Relaxed structures: Pa-3 PdAs2(110) on R-3m PdCoO2(01-12)

1 cell of PdAs2(110) on 3 of PdCoO2(01-12), with [001] along [01-1-1]; the film is strained by +2.1% and −0.6% in the plane and −0.3% along its normal. The learned potential PET-MAD placed the film on the substrate, for up to three pairs of terminations. DFT then relaxed up to 6 Å on each side of the interface, with the rest of the substrate held and the rest of the film rigid, and the same atoms of each slab alone.

The interface (24 As, 15 Co, 30 O and 27 Pd atoms), relaxed in r2SCAN+rVV10:
96
Lattice="0 6.133 0 -8.4511 0 0 0 0 38.4" pbc="T T F"
O -7.042 2.368 7.293
O -4.225 2.368 7.293
O -1.408 2.368 7.293
Co -8.45 3.41 7.835
Co -5.633 3.41 7.835
Co -2.816 3.41 7.835
Pd -7.04 0.484 7.863
Pd -4.223 0.484 7.863
Pd -1.406 0.484 7.863
O -7.041 4.635 8.279
O -4.224 4.635 8.279
O -1.407 4.635 8.279
O -5.633 3.045 9.638
O -2.816 3.045 9.638
O 0.001 3.045 9.638
Co -7.043 4.186 10.141
Co -4.226 4.186 10.141
Co -1.409 4.186 10.141
Pd -8.45 1.116 10.17
Pd -5.633 1.116 10.17
Pd -2.816 1.116 10.17
O -5.633 5.323 10.679
O -2.816 5.323 10.679
O 0.001 5.323 10.679
O -7.041 3.7 11.974
O -4.224 3.7 11.974
O -1.407 3.7 11.974
Pd -7.043 1.773 12.503
Pd -4.226 1.773 12.503
Pd -1.409 1.773 12.503
Co -5.634 4.839 12.503
Co -2.817 4.839 12.503
Co 0 4.839 12.503
O -7.042 5.983 13.025
O -4.227 5.982 13.031
O -1.408 5.982 13.026
O -5.63 4.356 14.329
O -2.812 4.359 14.333
O -0.001 4.358 14.327
Pd -0.002 2.425 14.846
Pd -5.622 2.43 14.852
Pd -2.821 2.433 14.868
Co -7.042 5.497 14.852
Co -4.217 5.497 14.863
Co -1.409 5.505 14.858
O -8.445 0.508 15.395
O -5.63 0.506 15.371
O -2.818 0.511 15.369
O -7.061 5.004 16.657
O -4.187 5.026 16.699
O -1.414 5.03 16.675
Co -8.447 0.032 17.208
Co -5.626 0.051 17.183
Co -2.807 0.08 17.216
Pd -7.113 3.034 17.156
Pd -1.366 3.079 17.201
Pd -4.173 3.054 17.275
O -1.364 1.137 17.747
O -7.042 1.095 17.798
O -4.247 1.111 17.752
As -5.802 3.938 18.914
As -0.921 4.217 19.569
Pd -2.052 0.369 19.696
As -2.896 2.777 19.672
Pd -6.062 0.203 19.757
As -6.132 2.489 20.783
As -3.976 5.705 20.876
As -0.797 1.036 21.758
Pd -8.277 3.365 21.796
As -7.318 5.703 21.826
Pd -4.024 3.391 21.863
As -4.016 1.05 22.817
As -1.899 4.112 22.965
Pd -6.146 0.318 23.947
Pd -1.903 0.313 23.938
As -7.13 2.657 23.946
As -5.196 4.114 23.962
As -1.893 2.652 24.915
As -8.232 5.719 25.082
Pd -4.041 3.376 26.046
As -3.098 5.716 26.03
As -5.036 1.026 26.104
Pd -8.208 3.373 26.081
As -8.18 1.028 27.043
As -6.105 4.058 27.34
As -2.801 2.628 28.041
Pd -1.895 0.302 28.063
As -0.939 4.159 28.158
Pd -6.122 0.306 28.303
As -6.008 2.631 29.353
As -3.95 5.66 29.447
Pd -8.231 3.445 30.134
As -0.744 1.156 30.163
Pd -3.734 3.253 30.155
As -7.351 5.667 30.415
As -3.054 1.092 31.131

The strained slab of Pa-3 PdAs2(110) alone (24 As and 12 Pd atoms), relaxed in r2SCAN+rVV10:
36
Lattice="0 6.133 0 -8.4511 0 0 0 0 25.6" pbc="T T F"
As -7.002 4.195 6.653
As -2.767 2.592 7.431
As -0.881 4.209 7.624
Pd -6.364 0.241 7.672
Pd -1.875 0.362 7.694
As -6.189 2.659 8.396
As -4.09 5.702 8.466
Pd -3.994 3.41 9.519
As -0.757 1.143 9.656
Pd -8.248 3.425 9.737
As -7.349 5.747 9.751
As -4.032 1.025 10.466
As -1.949 4.145 10.775
Pd -1.947 0.346 11.732
As -5.13 4.145 11.695
Pd -6.114 0.359 11.753
As -7.063 2.696 11.792
As -1.901 2.689 12.714
As -8.239 5.757 12.882
Pd -4.048 3.414 13.846
As -3.105 5.753 13.829
As -5.043 1.064 13.904
Pd -8.215 3.41 13.881
As -8.187 1.066 14.843
As -6.112 4.096 15.14
As -2.809 2.666 15.841
Pd -1.902 0.34 15.863
As -0.946 4.196 15.958
Pd -6.129 0.344 16.103
As -6.015 2.669 17.152
As -3.957 5.698 17.247
Pd -8.239 3.483 17.933
As -0.752 1.193 17.963
Pd -3.741 3.291 17.955
As -7.358 5.704 18.215
As -3.061 1.129 18.931
